Relaxed surfaces of Ag2BeSnS4 (I-4)

Miller indices refer to the conventional cell with roughly a = 5.7 Å, c = 10.3 Å. A slab's termination, or an adsorbate's site, needn't be the most stable one. Unless it was free, the lattice is the bulk crystal's, which may come from another functional.

A (101) slab (6 Ag, 3 Be, 12 S and 3 Sn atoms), relaxed in r2SCAN+rVV10 with the first 8 atoms held:
24
Lattice="5.7126 0 0 -2.8563 5.8674 0 0 0 28.6014" pbc="T T F"
S 1.296 3.289 12.19
Be 0 1.696 12.669
S 1.194 0.053 13.237
Sn 2.856 3.934 13.916
S 4.416 2.127 14.276
Ag 2.856 0.305 15.164
S 1.662 4.401 15.963
Ag 0 2.544 16.411
S 4 0.209 7.348
S 1.214 2.749 8.095
Be 0.263 4.542 8.286
Sn -0.021 0.841 8.854
S -1.441 4.779 9.369
Ag 2.737 2.83 10.086
S 4.564 1.295 10.994
Ag -0.006 5.362 11.334
S 1.283 0.501 17.187
Be 2.831 4.787 17.631
S 4.028 3.135 18.264
Sn 2.782 1.176 18.947
S 1.462 5.161 19.25
Ag 0.203 3.04 19.848
Ag 0.153 0.315 20.685
S 1.955 1.745 21.154

A (100) slab (8 Ag, 4 Be, 16 S and 4 Sn atoms), relaxed in r2SCAN+rVV10:
32
Lattice="5.7126 0 0 0 10.2504 0 0 0 26.0891" pbc="T T F"
S 1.145 4.071 7.069
S 4.049 1.239 7.603
Sn 0.031 2.642 8.509
Ag 2.805 4.397 8.751
Be 3.071 0.56 9.166
Ag 0.132 7.916 9.683
S 1.321 1.084 9.964
S 3.821 9.069 9.996
S 4.626 3.951 10.31
S 1.516 6.158 10.415
Ag 2.808 2.565 11.334
Be 0.056 5.139 11.583
Ag 5.552 10.151 11.692
Sn 2.861 7.659 11.753
S 1.265 3.956 12.869
S 4.564 6.346 12.856
S 4.005 1.221 13.233
S 1.591 9.081 13.22
Sn 5.708 2.534 14.336
Ag 3.017 5.025 14.397
Be 2.801 0.014 14.506
Ag 0.048 7.69 14.755
S 1.341 1.032 15.674
S 3.943 9.076 15.779
S 4.747 3.944 16.093
S 1.535 6.209 16.125
Ag 2.724 2.791 16.407
Be 5.498 5.685 16.923
Ag 0.051 9.522 17.338
Sn 2.825 7.767 17.58
S 4.52 6.364 18.486
S 1.711 9.196 19.02

A (101) slab (12 Ag, 6 Be, 24 S and 6 Sn atoms), relaxed in r2SCAN+rVV10 with the first 20 atoms held:
48
Lattice="6.5257 0 0 -1.5248 10.2727 0 0 0 29.37" pbc="T T F"
S 1.705 0.498 11.741
S 4.205 5.634 11.741
Ag 0.762 2.806 12.19
Ag 3.263 7.942 12.19
S 4.891 2.531 12.959
S 0.865 7.667 12.959
Be 4.025 4.394 13.438
Be 0 9.53 13.438
S 2.025 4.04 14.006
S 4.526 9.176 14.006
Sn 4.788 0.846 14.685
Sn 0.762 5.982 14.685
S 2.48 0.235 15.045
S 4.98 5.371 15.045
Ag 1.525 2.434 15.933
Ag 4.025 7.571 15.933
S 5.73 1.715 16.731
S 1.705 6.852 16.731
Ag 4.788 4.023 17.18
Ag 0.762 9.159 17.18
S 0.652 1.076 7.969
S 3.409 6.592 8.017
Ag 2.963 1.445 8.267
S 4.649 2.997 8.804
S 0.374 7.841 8.854
Be 0.129 2.772 8.953
Be 2.392 7.983 9.035
Sn 3.349 4.894 9.64
Sn -0.808 9.698 9.804
S 1.046 4.172 10.035
S 3.31 9.434 10.106
Ag -0.021 6.4 10.948
Ag 3.954 1.435 10.955
S 2.402 3.718 17.875
S 4.884 8.852 17.939
Be 5.565 0.441 18.45
Be 1.612 5.562 18.455
S -0.425 5.258 18.936
S 3.551 0.158 18.984
Sn 4.792 7.156 19.725
Sn 2.369 2.172 19.779
S -0.021 1.605 19.948
S 2.545 6.426 20.087
Ag 1.263 8.57 20.43
Ag 5.05 3.745 20.572
Ag -1.162 9.992 21.296
S 3.151 2.928 21.821
S -0.721 7.75 21.812

A (123) slab (12 Ag, 6 Be, 24 S and 6 Sn atoms), relaxed in r2SCAN+rVV10 with the first 18 atoms held:
48
Lattice="6.5257 0 0 -2.5004 12.5267 0 0 0 26.7905" pbc="T T F"
S 1.025 2.172 11.292
Ag 2.287 4.364 11.406
S 4.595 0.54 11.725
Be 5.55 2.41 11.918
S -1.155 10.828 11.885
Sn 2.287 0.457 12.429
S 2.184 8.629 12.769
Ag 3.05 11.029 12.941
S 5.05 6.883 13.338
Ag -0.213 9.076 13.452
S 2.095 5.251 13.771
S 5.37 3.012 13.931
Be 3.05 7.122 13.964
Sn -0.213 5.168 14.475
S 2.184 0.814 14.815
Ag 3.05 3.214 14.987
S 2.549 11.594 15.384
Ag -0.213 1.26 15.498
S 3.367 5.176 7.411
S 0.394 3.477 7.706
S 3.573 1.27 7.985
Sn 4.584 3.438 8.446
Be 1.635 4.987 8.382
S -1.709 11.44 8.468
Ag 1.123 1.259 8.596
Ag 2.624 12.183 8.968
S 1.165 10.098 9.208
S 4.672 8.41 9.531
Be -0.854 10.281 9.908
S 1.218 6.213 9.959
Sn 2.403 8.363 10.34
S 4.679 3.944 10.82
Ag -1.176 6.381 10.815
S -0.415 10.004 15.806
S 2.945 7.71 15.98
Be 0.558 11.883 16.048
Ag 0.514 7.866 16.504
Sn 3.824 9.902 16.582
S -0.349 5.532 16.9
Ag 3.686 5.569 16.954
S 2.418 3.613 17.491
Be 0.447 3.739 17.562
S 5.831 2.159 17.945
S 0.221 12.517 18.02
Ag -2.255 12.478 18.498
Ag 1.806 11.029 18.878
S 3.895 9.965 18.983
Sn 3.573 2.107 19.182

A (213) slab (12 Ag, 6 Be, 24 S and 6 Sn atoms), relaxed in r2SCAN+rVV10 with the first 18 atoms held:
48
Lattice="6.5257 0 0 2.5004 12.5267 0 0 0 26.6723" pbc="T T F"
Be 1.525 2.301 11.292
S 8.23 10.578 11.288
S 2.39 0.401 11.595
Sn 4.788 4.255 11.804
S 6.05 2.202 11.954
Ag 1.525 6.209 12.315
S 2.48 3.837 12.377
Ag 4.788 8.162 12.827
S 5.73 5.867 13.334
Be 8.051 10.116 13.338
S 2.39 8.217 13.641
Sn 4.788 12.07 13.85
S 6.05 10.018 14
Ag 5.55 1.497 14.361
S 2.48 11.652 14.423
Ag 2.287 3.451 14.873
S 3.23 1.156 15.38
Be 5.55 5.405 15.384
Sn 1.01 1.214 7.22
S 7.558 9.892 7.49
S 4.552 11.561 7.785
Be 6.556 11.637 7.771
S 5.134 0.799 8.064
Ag 4.027 2.812 8.811
S 1.611 2.683 9.248
Ag 7.336 4.951 9.377
S 4.849 5.164 9.53
Sn 7.322 9.068 9.655
Be 4.042 7.017 9.818
S 2.033 6.98 9.863
Ag 3.893 11.084 10.117
S 4.998 8.681 10.335
Ag 4.821 0.381 10.579
S 6.387 3.496 15.714
Sn 2.433 7.513 15.938
S 3.57 5.361 16.085
S 6.556 7.102 16.369
Ag 5.729 9.532 16.622
Ag 8.42 11.055 17.062
Be 2.925 0.562 17.38
S 3.392 9.064 17.458
Sn 6.172 2.416 17.943
S 0.879 0.358 17.971
Ag 2.656 4.106 18.028
S 6.271 11.37 18.054
Ag 6.81 5.751 18.28
S 3.889 2.013 18.606
S 7.21 3.851 19.592

A (110) slab (12 Ag, 6 Be, 24 S and 6 Sn atoms), relaxed in r2SCAN+rVV10:
48
Lattice="8.0789 0 0 0 10.2504 0 0 0 26.6628" pbc="T T F"
S 5.81 4.159 7.158
S 2.354 3.917 7.465
Ag 8.068 4.622 7.786
Be 4.132 4.876 7.927
Sn 6.141 8.11 8.89
S 0.11 1.076 9.015
Ag 6.107 2.562 9.035
S 4.159 6.51 9.104
Sn 2.059 2.41 9.358
S 4.063 1.086 9.511
S 7.945 6.339 9.577
Ag 2.016 7.395 9.808
S 5.833 9.091 11.229
Be 4.14 0.066 11.315
Ag 7.998 0.163 11.317
S 6.328 3.929 11.305
S 1.817 3.952 11.254
Be 0.025 5.084 11.272
Ag 4.079 5.196 11.267
S 2.264 9.233 11.452
S 0.074 6.298 13.023
S 4.115 1.215 13.11
Sn 6.066 2.619 13.304
Ag 6.08 7.722 13.288
Ag 1.999 2.596 13.375
Sn 2.013 7.744 13.359
S 8.005 1.173 13.639
S 3.964 6.34 13.553
S 5.815 4.108 15.211
Be 3.938 5.192 15.348
Ag 0.081 5.288 15.345
Ag 3.999 0.071 15.396
S 2.246 3.965 15.434
S 1.751 9.055 15.358
S 6.262 9.077 15.409
Be 8.054 10.209 15.391
Ag 6.063 2.27 16.855
S 0.134 1.214 17.086
S 4.016 6.211 17.152
Sn 6.02 7.535 17.304
S 3.92 1.385 17.559
S 7.969 6.201 17.648
Ag 1.971 7.687 17.628
Sn 1.938 2.985 17.773
Be 3.947 10.001 18.736
Ag 0.01 9.747 18.877
S 5.725 9.043 19.197
S 2.269 9.284 19.505
